Crystal record: LaFeAl4Ge2 (R-3m)

This crystal was built from LaNiAl4Ge2 (R-3m; itself a constructed crystal) by replacing Ni by Fe.

Method
The DFT code relaxed the cell in r2SCAN, with the DFT code's soft PAW datasets, plane waves to 500 eV, Gaussian smearing of 0.1 eV. A copy was also relaxed with the hybrid HSE12, PBEsol and the machine-learned potential SevenNet-l3i5.

Computing times, on virtual CPUs of a shared AMD EPYC server
Method | k-points | One run
r2SCAN | 10×10×10 | 89 s on 1 CPU
PBEsol | 10×10×10 | 43 s on 1 CPU
r2SCAN (second run) | 10×10×10 | 54 s on 1 CPU
HSE12 | 8×8×8 | 41 s on 8 CPUs
SevenNet-l3i5 | n/a | under 1 s on 1 CPU
PBEsol+DMFT (w2dynamics) | 10×10×10 | not given
One run is the wall time to compute the 8-atom cell from scratch, at fixed geometry with those k-points, plus any analysis of its bands, orbitals and charges, which differs between methods. DMFT's k-points and times are for primitive cells, which can have fewer atoms, and one run covers its bands and all the iterations of its loop.

The properties listed below are for a state with no moment on Fe. HSE12 tends to make a metal's bands too wide and its moments too large, so a GGA is often nearer to measurement. HSE12 is a refit of the screened hybrid HSE06, with more exact exchange. The density of states is a broadened average over interpolated bands, and can be 20% or more from the value at the Fermi level itself.

Structure
The crystal is trigonal (R-3m). Its primitive cell in extended XYZ format, in Å:
8
Lattice="-2.0412 3.5354 0 -2.0412 -3.5354 0 2.0412 -1.1785 10.8061" pbc="T T T"
Al 0 0 6.18
Al -2.041 -1.178 4.626
Al -2.041 1.178 2.978
Al 0 -2.357 7.828
Fe 0 -2.357 5.403
Ge 0 0 8.865
Ge -2.041 -1.178 1.941
La 0 0 0

Stability
At 0 K, r2SCAN finds no imaginary vibration at the zone centre.

Properties
Property | Method and value
Formation energy (eV/atom) | r2SCAN gives −0.312, PBEsol gives −0.348, SevenNet-l3i5 gives −0.403
Volume per atom (Å³) | r2SCAN gives 19.50, HSE12 gives 19.28, PBEsol gives 19.17, SevenNet-l3i5 gives 20.07
Bulk modulus (GPa) | PBEsol gives 89, SevenNet-l3i5 gives 85
Density of states at E_F (states/eV per atom) | r2SCAN gives 0.56, HSE12 gives 0.24, PBEsol gives 0.55
Shear modulus (GPa) | PBEsol gives 48, SevenNet-l3i5 gives 29
Debye temperature from elasticity (K) | PBEsol gives 388, SevenNet-l3i5 gives 307
Highest phonon at Γ (cm⁻¹) | r2SCAN gives 336, PBEsol gives 333, SevenNet-l3i5 gives 307

It has no band gap in r2SCAN. It has none in HSE12 either. Dynamical mean-field theory (PBEsol+DMFT in w2dynamics; U = 6.6 eV and J = 0.82 eV on Fe d; no 4f states) describes the paramagnet at 600 K. Such results depend on U and J. The paramagnet is a metal whose quasiparticles are damped, so its mass enhancement is rough. It has a mass enhancement of 2.0 and unscreened d moments of up to 0.9 μB.